Relaxed structures from a DFT study of these cases:
- a Si dangling bond (backed by three Si) with N in place of the Si near the interface of Al2O3 on Si(001)
- a Si dangling bond (backed by three Si) near the interface of Al2O3 on Si(001)

They can include metastable forms and reference structures, such as a clean host or a free molecule. Learned potentials proposed many of the starting structures, and made any amorphous part.

A periodic cell (Al54H3NO93Si103, charge +1, net moment 1 μB), relaxed in r2SCAN:
254
Lattice="10.8885 0 0 0 10.8885 0 0.0498 0.3116 31.9149" pbc="T T T"
O 1.427 4.261 0.013
O 3.982 7.156 0.055
Si 8.349 2.604 0.544
Si 0.22 5.317 0.492
Si 5.171 6.106 0.48
Si 10.524 0.355 0.626
Si 6.248 10.193 0.648
Si 2.54 3.213 0.663
Si 3.01 8.311 0.704
N 7.544 8.96 1.148
Si 6.886 1.329 1.841
Si 9.526 4.226 1.844
Si 1.325 7.011 1.762
Si 6.85 7.374 1.764
Si 9.089 9.638 1.814
Si 1.339 1.527 1.903
Si 4.121 4.435 1.919
Si 4.32 9.672 2.009
Si 8.162 5.749 3.046
Si 5.474 2.866 3.086
Si 10.752 8.346 3.054
Si 2.809 0.19 3.174
Si 10.855 2.891 3.281
Si 2.671 5.703 3.264
Si 8.175 0.199 3.413
Si 5.478 8.298 3.447
Si 6.819 4.302 4.433
Si 1.324 9.707 4.441
Si 9.515 6.991 4.54
Si 4.114 1.577 4.552
Si 1.354 4.278 4.593
Si 9.556 1.564 4.688
Si 4.036 6.968 4.68
Si 6.83 9.695 4.734
Si 0.05 0.159 5.937
Si 2.736 2.911 5.933
Si 8.148 2.975 5.922
Si 5.454 5.578 5.919
Si 10.877 5.643 5.937
Si 2.657 8.382 5.926
Si 5.43 0.215 5.984
Si 8.21 8.319 6.006
Si 1.391 1.527 7.302
Si 6.817 1.582 7.308
Si 4.105 4.247 7.298
Si 9.525 4.284 7.309
Si 6.81 6.944 7.306
Si 1.355 6.999 7.309
Si 4.048 9.716 7.301
Si 9.584 9.701 7.316
Si 5.437 8.335 8.648
Si 2.72 0.173 8.7
Si 8.203 0.191 8.652
Si 5.448 2.915 8.687
Si 10.889 2.889 8.656
Si 2.747 5.625 8.651
Si 8.174 5.621 8.698
Si 0.022 8.354 8.699
Si 4.1 1.531 10.018
Si 1.377 4.255 9.996
Si 4.108 6.964 10.039
Si 9.537 7.006 10.033
Si 6.836 9.697 9.993
Si 9.546 1.53 10.059
Si 6.824 4.251 10.051
Si 1.369 9.697 10.077
Si 5.5 0.195 11.353
Si 2.719 2.874 11.371
Si 8.155 2.878 11.43
Si 0.019 5.632 11.355
Si 5.506 5.634 11.432
Si 2.74 8.314 11.412
Si 8.18 8.35 11.418
Si 10.889 0.161 11.462
Si 4.142 4.19 12.683
Si 9.523 4.305 12.695
Si 4.167 9.701 12.661
Si 1.384 1.535 12.789
Si 6.811 1.498 12.822
Si 1.361 6.946 12.764
Si 6.883 6.983 12.834
Si 9.497 9.7 12.837
Si 2.797 5.532 14.012
Si 10.823 2.952 14.057
Si 5.512 8.437 14.105
Si 2.838 11.006 14.056
Si 5.429 2.874 14.171
Si 8.253 5.583 14.225
Si 10.859 8.286 14.162
Si 8.128 0.16 14.275
Si 4.142 6.974 15.251
Si 1.431 4.186 15.362
Si 1.423 9.683 15.358
Si 9.482 1.662 15.514
Si 6.816 4.201 15.535
Si 4.088 1.476 15.56
Si 9.588 6.944 15.675
Si 6.755 9.693 15.716
Si 0.434 0.598 16.426
Si 2.142 2.276 16.583
Si 2.668 8.147 16.622
Si 5.673 5.91 16.657
Si 0.515 5.805 16.769
Si 7.97 8.104 17.034
Si 5.581 0.436 17.116
Si 7.945 2.728 17.058
O 1.561 7.028 17.137
O 6.842 6.914 17.274
O 6.956 1.385 17.514
H 0.108 0.296 17.846
H 4.884 5.369 17.78
O 3.605 8.712 17.794
O 2.199 2.346 18.24
O 0.45 5.035 18.207
O 8.528 8.752 18.392
O 8.295 3.349 18.478
O 5.186 0.369 18.744
Al 1.628 0.845 19.309
Al 1.062 3.62 19.269
O 1.513 10.023 19.269
Al 7.033 0.872 19.43
Al 3.759 8.253 19.457
O 8.794 0.6 19.608
O 2.507 4.654 19.616
O 5.459 7.605 19.594
O 0.351 2.038 19.69
O 5.422 4.691 19.827
Al 1.181 6.039 19.779
O 7.937 5.603 19.867
Al 8.663 9.621 19.944
Al 6.272 6.141 20.049
O 2.27 7.465 19.993
O 10.712 7.202 20.099
Al 7.652 3.766 20.168
O 6.593 2.287 20.323
O 6.918 10.143 20.309
Al 0.878 8.777 20.358
Al 4.447 11.081 20.445
O 2.905 1.043 20.528
Al 9.845 1.581 20.646
Al 3.918 4.413 20.596
O 0.269 4.673 20.574
Al 9.148 6.61 20.716
O 4.3 9.382 20.71
O 10.194 9.627 20.808
Al 6.045 8.691 20.985
O 8.11 8.096 21.089
O 9.089 3.114 21.173
O 4.156 3.022 21.655
O 6.128 6.617 21.79
O 5.255 0.714 21.939
O 3.432 5.487 22.019
O 10.636 0.918 22.059
Al 2.818 1.91 22.076
Al 5.873 2.485 22.087
O 6.949 4.047 22.059
O 1.407 9.202 22.112
Al 10.479 4.417 22.166
O 9.112 5.67 22.244
O 1.541 3.129 22.38
Al 10.668 10.022 22.528
O 6.248 9.128 22.745
Al 4.682 6.45 22.769
O 7.397 1.655 22.909
Al 8.237 8.432 22.895
Al 6.7 10.918 22.929
Al 8.354 3.105 22.982
Al 2.208 4.639 23.008
O 0.754 5.601 23.058
Al 7.252 5.561 23.112
O 10.029 8.29 23.182
O 2.18 0.893 23.343
O 4.016 7.949 23.269
O 8.384 10.202 23.267
Al 2.462 8.756 23.409
Al 0.44 1.782 23.545
O 10.097 3.153 23.464
O 5.337 2.712 24.002
O 5.519 5.551 23.998
Al 0.05 6.982 23.958
O 7.683 7.138 23.961
O 7.981 4.333 24.314
Al 5.013 9.168 24.284
O 10.776 10.81 24.262
O 3.024 4.12 24.461
O 5.779 10.812 24.518
O 1.502 7.83 24.58
Al 4.794 4.188 24.739
O 3.244 9.759 24.702
Al 9.162 10.461 24.859
Al 2.18 0.417 25.092
Al 5.112 1.398 25.119
O 1.072 2.036 25.331
O 10.306 6.129 25.364
Al 8.911 5.047 25.59
O 3.475 1.542 25.694
Al 7.429 7.666 25.652
O 5.742 8.285 25.658
O 8.604 9.015 25.719
Al 2.379 3.111 25.882
O 8.574 0.574 26.211
Al 2.033 8.405 26.212
O 7.754 6.079 26.433
O 1.484 10.19 26.442
O 4.543 4.302 26.514
O 5.875 1.939 26.631
O 1.903 4.832 26.649
O 9.903 4.206 26.812
O 3.506 7.416 26.766
Al 0.317 5.708 26.936
Al 3.466 5.679 27.098
Al 7.375 1.317 27.222
O 0.849 7.479 27.194
Al 5.222 8.101 27.433
Al 8.284 9.719 27.391
O 7.282 8.264 27.688
Al 0.453 10.855 27.735
O 2.853 2.81 27.787
Al 4.775 2.817 27.757
Al 9.686 2.955 27.978
O 10 9.695 27.974
O 7.974 2.636 28.168
O 5.671 6.504 28.224
Al 7.647 6.565 28.155
O 10.635 1.506 28.315
O 7.13 10.846 28.287
O 9.476 6.86 28.501
Al 10.694 8.097 28.493
O 4.752 9.387 28.454
O 0.539 5.192 28.704
Al 1.946 4.162 28.83
O 3.356 5.254 28.875
O 4.524 1.286 28.964
Al 2.778 1.491 29.037
O 5.632 3.766 29.005
O 1.817 10.924 28.951
O 7.981 5.216 29.285
Al 5.573 10.656 29.257
Al 5.042 5.401 29.43
Al 7.326 3.626 29.53
Al 9.83 5.389 29.602
O 9.89 3.491 29.676
O 1.652 2.667 29.89
O 0.614 8.52 29.911
Al 10.853 2.059 30.156
Al 1.377 9.931 30.378
O 0.292 0.386 30.991
O 5.597 5.681 31.02
O 6.042 10.565 30.968
O 10.26 6.029 31.149
O 7.494 3.175 31.169
H 3.422 2.892 31.516
O 2.598 9.725 31.535
O 9.744 1.999 31.869

A periodic cell (Al54H3NO93Si103), relaxed in HSE06:
254
Lattice="10.8885 0 0 0 10.8885 0 0.0498 0.3116 31.9149" pbc="T T T"
O 1.411 4.247 0.054
O 3.973 7.147 0.081
Si 0.21 5.31 0.514
Si 5.168 6.104 0.495
Si 10.52 0.367 0.641
Si 8.351 2.604 0.557
Si 2.525 3.206 0.701
Si 3 8.299 0.728
Si 6.249 10.187 0.668
N 7.542 8.962 1.167
Si 1.319 7.002 1.787
Si 6.844 7.378 1.785
Si 9.084 9.642 1.833
Si 6.887 1.326 1.854
Si 1.327 1.527 1.937
Si 9.516 4.227 1.866
Si 4.122 4.43 1.933
Si 4.314 9.669 2.021
Si 5.475 2.864 3.1
Si 8.156 5.753 3.064
Si 10.748 8.347 3.07
Si 2.809 0.189 3.193
Si 10.847 2.895 3.305
Si 2.673 5.698 3.279
Si 8.176 0.202 3.428
Si 5.474 8.3 3.461
Si 6.816 4.303 4.45
Si 1.322 9.707 4.458
Si 4.113 1.579 4.569
Si 1.353 4.28 4.612
Si 9.512 6.995 4.557
Si 9.551 1.568 4.71
Si 4.034 6.968 4.696
Si 6.826 9.7 4.747
Si 0.052 0.163 5.947
Si 2.737 2.913 5.944
Si 8.146 2.979 5.936
Si 5.454 5.581 5.93
Si 10.878 5.647 5.947
Si 2.658 8.382 5.937
Si 5.433 0.218 5.995
Si 8.208 8.324 6.014
Si 1.392 1.531 7.316
Si 6.815 1.588 7.325
Si 4.104 4.251 7.312
Si 9.526 4.29 7.321
Si 6.81 6.95 7.318
Si 1.355 7.003 7.324
Si 4.047 9.72 7.311
Si 9.584 9.707 7.327
Si 5.439 8.341 8.65
Si 2.724 0.176 8.702
Si 8.207 0.197 8.655
Si 5.449 2.921 8.694
Si 10.891 2.895 8.659
Si 2.75 5.63 8.655
Si 8.179 5.628 8.701
Si 0.024 8.36 8.703
Si 4.1 1.537 10.027
Si 1.38 4.261 10.004
Si 4.111 6.972 10.046
Si 9.541 7.013 10.04
Si 6.839 9.703 9.998
Si 9.549 1.538 10.067
Si 6.826 4.262 10.057
Si 1.371 9.705 10.084
Si 5.507 0.203 11.346
Si 0.027 5.641 11.35
Si 2.723 2.879 11.367
Si 8.159 2.887 11.423
Si 5.514 5.645 11.425
Si 2.743 8.322 11.406
Si 8.184 8.357 11.413
Si 10.896 0.17 11.46
Si 4.145 4.203 12.676
Si 9.529 4.315 12.691
Si 4.174 9.709 12.657
Si 1.39 1.545 12.795
Si 6.817 1.508 12.82
Si 1.367 6.955 12.766
Si 6.889 6.993 12.837
Si 9.504 9.705 12.834
Si 10.83 2.965 14.044
Si 2.809 5.542 13.995
Si 2.85 11.017 14.044
Si 5.439 2.888 14.15
Si 5.517 8.443 14.09
Si 8.265 5.596 14.21
Si 10.866 8.296 14.15
Si 8.139 0.17 14.257
Si 4.149 6.983 15.251
Si 1.441 9.686 15.347
Si 1.433 4.207 15.35
Si 4.1 1.492 15.545
Si 9.494 1.673 15.504
Si 6.828 4.212 15.522
Si 9.597 6.955 15.673
Si 6.767 9.699 15.7
Si 0.464 0.62 16.386
Si 2.153 2.297 16.55
Si 5.694 5.921 16.638
Si 2.674 8.147 16.607
Si 0.52 5.816 16.756
Si 7.955 2.738 17.031
Si 7.977 8.117 17.013
Si 5.603 0.447 17.078
O 1.563 7.036 17.134
O 6.85 6.932 17.268
O 6.977 1.389 17.495
H 0.16 0.331 17.817
H 4.913 5.379 17.768
O 3.592 8.708 17.797
O 2.176 2.36 18.215
O 0.463 5.05 18.206
O 8.526 8.764 18.381
O 8.287 3.346 18.465
O 5.212 0.381 18.715
Al 1.074 3.622 19.249
Al 1.624 0.853 19.281
O 1.489 10.035 19.291
Al 7.043 0.884 19.395
Al 3.74 8.257 19.454
O 8.8 0.6 19.603
O 2.51 4.655 19.624
O 5.434 7.593 19.634
O 0.361 2.046 19.697
O 5.418 4.687 19.837
Al 1.171 6.038 19.761
O 7.928 5.598 19.868
Al 8.659 9.625 19.928
O 2.254 7.469 19.999
Al 7.648 3.76 20.145
Al 6.267 6.135 20.067
O 10.701 7.195 20.101
O 6.594 2.283 20.313
O 6.921 10.159 20.3
Al 4.465 0.215 20.402
Al 0.864 8.774 20.358
O 2.92 1.059 20.491
Al 9.849 1.583 20.636
Al 3.917 4.41 20.601
O 0.28 4.665 20.572
Al 9.133 6.615 20.706
O 4.298 9.409 20.677
O 10.175 9.613 20.818
Al 6.032 8.723 20.961
O 8.089 8.093 21.081
O 9.082 3.113 21.16
O 4.157 3.018 21.659
O 6.138 6.574 21.813
O 5.247 0.718 21.922
O 3.432 5.475 22.033
O 10.624 0.911 22.054
Al 2.834 1.884 22.061
Al 5.877 2.48 22.072
O 6.95 4.032 22.062
Al 10.461 4.426 22.149
O 1.39 9.185 22.118
O 9.107 5.676 22.235
O 1.558 3.098 22.396
Al 10.66 10.016 22.528
O 6.23 9.125 22.727
Al 4.684 6.439 22.775
O 7.39 1.649 22.905
Al 8.226 8.423 22.884
Al 6.685 10.914 22.915
Al 8.35 3.1 22.963
Al 2.203 4.62 23.006
O 0.748 5.584 23.057
Al 7.245 5.553 23.105
O 10.015 8.281 23.189
O 2.182 0.862 23.321
O 4.01 7.943 23.261
O 8.362 10.189 23.272
O 10.097 3.151 23.436
Al 2.45 8.739 23.406
Al 0.454 1.791 23.512
O 5.334 2.707 24.007
O 5.512 5.545 24.013
Al 0.043 6.969 23.95
O 7.673 7.134 23.958
O 7.992 4.331 24.303
Al 5.002 9.158 24.277
O 10.766 10.797 24.257
O 3.015 4.127 24.474
O 5.753 10.805 24.498
O 1.496 7.811 24.575
Al 4.786 4.179 24.737
O 3.222 9.73 24.713
Al 9.154 10.443 24.853
Al 2.16 0.406 25.076
Al 5.105 1.391 25.115
O 1.078 2.03 25.302
O 10.315 6.113 25.363
Al 8.914 5.042 25.584
Al 7.423 7.661 25.646
O 3.466 1.524 25.672
O 5.737 8.287 25.656
O 8.601 9.001 25.717
Al 2.39 3.089 25.873
O 8.549 0.544 26.212
Al 2.037 8.403 26.199
O 7.762 6.078 26.426
O 1.479 10.188 26.447
O 4.547 4.29 26.513
O 5.866 1.918 26.635
O 1.906 4.804 26.684
O 9.899 4.197 26.809
O 3.506 7.405 26.765
Al 0.315 5.703 26.938
Al 3.481 5.669 27.1
Al 7.368 1.302 27.232
O 0.851 7.473 27.186
Al 5.229 8.096 27.436
Al 8.28 9.716 27.38
O 7.281 8.256 27.679
Al 0.455 10.845 27.749
O 2.872 2.787 27.772
Al 4.783 2.811 27.765
Al 9.685 2.951 27.982
O 9.994 9.691 27.959
Al 7.654 6.559 28.147
O 7.973 2.625 28.167
O 5.674 6.494 28.219
O 10.634 1.501 28.314
O 7.132 10.835 28.298
O 9.478 6.858 28.502
Al 10.692 8.097 28.48
O 4.77 9.377 28.465
O 0.535 5.191 28.701
Al 1.948 4.159 28.779
O 3.367 5.238 28.868
O 4.526 1.279 28.978
Al 2.783 1.492 29.039
O 5.644 3.762 29.009
O 1.818 10.929 28.963
O 7.99 5.212 29.276
Al 5.579 10.645 29.278
Al 5.049 5.396 29.434
Al 7.34 3.622 29.537
Al 9.837 5.388 29.607
O 9.889 3.486 29.672
O 1.654 2.679 29.86
O 0.603 8.548 29.889
Al 10.863 2.064 30.16
Al 1.373 9.938 30.393
O 0.302 0.403 31.007
O 5.588 5.696 31.022
O 6.046 10.562 30.985
O 7.508 3.184 31.175
O 10.27 6.016 31.155
H 3.379 2.872 31.54
O 2.579 9.7 31.552
O 9.749 2.008 31.876

A periodic cell (Al54H3NO93Si103, charge +1, net moment 1 μB), relaxed in HSE06:
254
Lattice="10.8885 0 0 0 10.8885 0 0.0498 0.3116 31.9149" pbc="T T T"
O 1.409 4.25 0.058
O 3.967 7.152 0.082
Si 0.207 5.312 0.511
Si 5.163 6.109 0.489
Si 10.516 0.37 0.635
Si 8.347 2.606 0.555
Si 2.525 3.208 0.697
Si 2.994 8.303 0.725
Si 6.246 10.189 0.664
N 7.54 8.963 1.167
Si 1.314 7.004 1.783
Si 6.84 7.382 1.779
Si 9.08 9.646 1.828
Si 6.883 1.328 1.851
Si 1.324 1.529 1.931
Si 9.512 4.229 1.863
Si 4.118 4.435 1.93
Si 4.311 9.67 2.018
Si 5.471 2.866 3.094
Si 8.151 5.756 3.059
Si 10.744 8.35 3.066
Si 2.805 0.19 3.187
Si 10.844 2.897 3.3
Si 2.668 5.702 3.276
Si 8.169 0.204 3.425
Si 5.471 8.304 3.459
Si 6.813 4.305 4.442
Si 1.319 9.707 4.45
Si 9.508 6.996 4.55
Si 4.11 1.58 4.56
Si 1.35 4.28 4.605
Si 9.549 1.567 4.702
Si 4.031 6.97 4.69
Si 6.824 9.7 4.742
Si 0.048 0.162 5.942
Si 2.734 2.914 5.939
Si 8.142 2.981 5.93
Si 5.451 5.581 5.926
Si 10.874 5.649 5.942
Si 2.654 8.386 5.933
Si 5.427 0.221 5.99
Si 8.206 8.325 6.012
Si 1.39 1.53 7.306
Si 6.814 1.587 7.314
Si 4.102 4.251 7.302
Si 9.523 4.289 7.312
Si 6.808 6.949 7.309
Si 1.352 7.003 7.314
Si 4.046 9.721 7.304
Si 9.582 9.706 7.32
Si 5.437 8.341 8.648
Si 2.72 0.177 8.701
Si 8.204 0.198 8.652
Si 5.446 2.921 8.69
Si 10.889 2.894 8.656
Si 2.747 5.63 8.652
Si 8.175 5.628 8.699
Si 0.022 8.36 8.7
Si 4.101 1.536 10.018
Si 1.38 4.258 9.994
Si 6.825 4.258 10.049
Si 4.11 6.97 10.037
Si 9.539 7.011 10.031
Si 6.838 9.702 9.99
Si 9.547 1.536 10.057
Si 1.371 9.703 10.076
Si 5.505 0.201 11.347
Si 0.024 5.638 11.348
Si 2.721 2.88 11.37
Si 8.157 2.885 11.425
Si 5.508 5.642 11.428
Si 2.744 8.321 11.408
Si 8.184 8.357 11.414
Si 10.893 0.168 11.459
Si 4.146 4.197 12.676
Si 9.529 4.311 12.684
Si 4.174 9.707 12.653
Si 1.389 1.541 12.787
Si 6.814 1.506 12.813
Si 1.366 6.951 12.757
Si 6.889 6.989 12.827
Si 9.502 9.707 12.829
Si 10.826 2.959 14.049
Si 2.803 5.539 14.005
Si 2.85 11.016 14.049
Si 5.518 8.444 14.097
Si 5.437 2.885 14.162
Si 8.264 5.591 14.212
Si 10.867 8.292 14.151
Si 8.135 0.169 14.261
Si 4.156 6.975 15.244
Si 1.433 4.193 15.35
Si 1.438 9.685 15.339
Si 4.097 1.488 15.549
Si 9.49 1.666 15.501
Si 6.833 4.209 15.519
Si 9.597 6.952 15.662
Si 6.765 9.703 15.7
Si 0.452 0.605 16.397
Si 2.145 2.284 16.566
Si 5.696 5.918 16.646
Si 2.678 8.147 16.61
Si 0.521 5.81 16.761
Si 7.955 2.733 17.045
Si 7.982 8.118 17.018
Si 5.599 0.449 17.098
O 1.565 7.034 17.105
O 6.854 6.934 17.25
O 6.972 1.391 17.496
H 0.132 0.3 17.818
H 4.929 5.367 17.778
O 3.599 8.701 17.793
O 2.179 2.353 18.221
O 0.465 5.048 18.203
O 8.537 8.764 18.375
O 8.299 3.351 18.466
O 5.204 0.38 18.722
Al 1.627 0.85 19.303
Al 1.061 3.622 19.266
O 1.493 10.033 19.279
Al 7.043 0.877 19.419
Al 3.751 8.249 19.456
O 8.798 0.597 19.606
O 2.498 4.651 19.634
O 5.446 7.59 19.62
O 0.355 2.04 19.69
O 5.398 4.696 19.831
Al 1.171 6.037 19.782
O 7.926 5.595 19.87
Al 8.662 9.619 19.935
O 2.257 7.467 19.987
Al 6.264 6.129 20.076
O 10.704 7.197 20.103
Al 7.663 3.758 20.161
O 6.597 2.29 20.311
O 6.921 10.145 20.29
Al 4.46 0.206 20.42
Al 0.868 8.777 20.36
O 2.917 1.054 20.507
Al 9.849 1.575 20.644
Al 3.908 4.411 20.612
O 0.259 4.668 20.568
Al 9.139 6.606 20.715
O 4.302 9.398 20.681
O 10.182 9.617 20.814
Al 6.04 8.707 20.97
O 8.098 8.091 21.081
O 9.088 3.105 21.166
O 4.157 3.017 21.662
O 6.133 6.591 21.811
O 5.261 0.716 21.92
O 3.43 5.48 22.037
O 10.637 0.908 22.053
Al 2.822 1.898 22.069
Al 5.878 2.482 22.078
O 6.953 4.037 22.058
O 1.396 9.188 22.116
Al 10.473 4.417 22.162
O 9.109 5.667 22.24
O 1.55 3.118 22.385
Al 10.661 10.015 22.53
O 6.239 9.127 22.73
Al 4.684 6.443 22.781
O 7.394 1.651 22.904
Al 8.229 8.425 22.889
Al 6.693 10.916 22.921
Al 8.353 3.102 22.972
Al 2.204 4.628 23.016
O 0.75 5.592 23.056
Al 7.25 5.554 23.112
O 10.02 8.283 23.187
O 2.178 0.877 23.329
O 4.013 7.947 23.263
O 8.371 10.193 23.266
O 10.098 3.144 23.447
Al 2.455 8.746 23.409
Al 0.445 1.775 23.533
O 5.339 2.709 24.005
O 5.517 5.542 24.009
Al 0.047 6.975 23.957
O 7.676 7.135 23.959
O 7.993 4.331 24.307
Al 5.006 9.163 24.28
O 10.762 10.807 24.257
O 3.018 4.125 24.476
O 5.763 10.808 24.501
O 1.5 7.82 24.579
Al 4.79 4.179 24.741
O 3.233 9.745 24.701
Al 9.152 10.448 24.855
Al 2.176 0.41 25.083
Al 5.114 1.394 25.117
O 1.081 2.027 25.317
O 10.318 6.115 25.365
Al 8.916 5.045 25.587
O 3.476 1.531 25.676
Al 7.424 7.663 25.65
O 5.738 8.288 25.657
O 8.602 9.005 25.714
Al 2.393 3.091 25.88
O 8.553 0.548 26.215
Al 2.034 8.399 26.209
O 7.762 6.079 26.427
O 1.487 10.187 26.445
O 4.549 4.293 26.515
O 5.873 1.924 26.636
O 1.908 4.805 26.69
O 9.9 4.201 26.812
O 3.506 7.407 26.766
Al 0.314 5.704 26.944
Al 3.483 5.672 27.103
Al 7.371 1.304 27.234
O 0.85 7.473 27.193
Al 5.23 8.098 27.437
Al 8.283 9.717 27.38
O 7.284 8.257 27.676
Al 0.458 10.849 27.742
O 2.875 2.789 27.774
Al 4.786 2.813 27.765
Al 9.685 2.954 27.982
O 9.999 9.694 27.959
Al 7.654 6.56 28.148
O 7.976 2.625 28.172
O 5.676 6.497 28.22
O 10.639 1.505 28.311
O 7.134 10.835 28.299
O 9.479 6.859 28.504
Al 10.692 8.099 28.486
O 4.769 9.376 28.467
O 0.536 5.191 28.706
Al 1.951 4.162 28.777
O 3.368 5.241 28.87
O 4.529 1.28 28.977
Al 2.786 1.492 29.038
O 5.644 3.763 29.011
O 1.816 10.93 28.963
O 7.99 5.213 29.279
Al 5.58 10.647 29.273
Al 5.051 5.398 29.433
Al 7.34 3.623 29.537
Al 9.835 5.389 29.607
O 9.889 3.484 29.676
O 1.66 2.68 29.864
O 0.599 8.545 29.899
Al 10.87 2.064 30.148
Al 1.369 9.94 30.39
O 0.295 0.407 31.005
O 5.586 5.698 31.024
O 6.043 10.565 30.985
O 7.5 3.188 31.179
O 10.262 6.017 31.158
H 3.385 2.876 31.542
O 2.568 9.71 31.56
O 9.742 2.009 31.884
